Relaxed surfaces of ZrSrY2N4 (Cmmm)

Miller indices refer to the conventional cell with roughly a = 9.8 Å, b = 6.9 Å, c = 3.5 Å. A slab's termination, or an adsorbate's site, needn't be the most stable one. Unless it was free, the lattice is the bulk crystal's, which may come from another functional.

A (021) slab (20 N, 5 Sr, 10 Y and 5 Zr atoms), relaxed in r2SCAN:
40
Lattice="6.9171 0 0 0.001 6.9171 0 0 0 25.503" pbc="T T F"
Sr 1.774 1.774 7.552
N 6.801 6.8 7.834
Y 5.232 1.815 7.938
Y 1.816 5.231 7.938
N 6.831 3.609 7.984
N 3.61 6.831 7.984
N 3.596 3.596 8.06
Zr 5.268 5.267 8.075
N 5.182 5.182 10.151
Sr 0.118 0.118 10.315
Y 3.52 0.111 10.294
N 5.151 1.929 10.284
Y 0.112 3.52 10.294
Zr 3.496 3.495 10.289
N 1.93 5.151 10.284
N 1.942 1.942 10.457
N 3.466 3.465 12.581
N 3.469 0.244 12.751
Zr 1.857 1.856 12.751
Y 5.315 1.856 12.751
N 0.244 3.469 12.751
Y 1.857 5.315 12.751
Sr 5.316 5.315 12.751
N 0.248 0.248 12.922
N 1.771 1.771 15.046
Zr 0.217 0.217 15.214
Y 3.601 0.192 15.209
N 5.479 1.784 15.219
Y 0.193 3.601 15.209
Sr 3.595 3.595 15.188
N 1.785 5.479 15.219
N 5.449 5.448 15.352
N 0.117 0.117 17.443
Zr 5.363 5.363 17.428
N 3.799 0.103 17.519
N 0.104 3.799 17.519
Y 5.399 1.898 17.565
Y 1.898 5.398 17.565
N 3.831 3.83 17.669
Sr 1.939 1.939 17.951

A (100) slab (12 N, 3 Sr, 6 Y and 3 Zr atoms), relaxed in r2SCAN with the first 8 atoms held:
24
Lattice="3.4162 0 0 0 7.0018 0 0 0 27.7862" pbc="T T F"
Sr 0 0 12.591
N 1.708 1.982 12.591
Zr 0 3.501 12.591
N 1.708 5.02 12.591
N 0 3.501 14.877
Y 1.708 1.75 15.036
Y 1.708 5.251 15.036
N 0 0 15.195
Sr 0 3.501 7.438
N 1.708 1.5 7.819
N 1.708 5.502 7.819
Zr 0 0 7.922
N 0 0 9.994
Y 1.708 1.813 10.131
Y 1.708 5.189 10.131
N 0 3.501 10.282
Zr 0 0 17.508
N 1.708 1.518 17.507
Sr 0 3.501 17.46
N 1.708 5.483 17.507
N 0 0 19.727
Y 1.708 1.755 19.865
N 0 3.501 19.943
Y 1.708 5.247 19.865
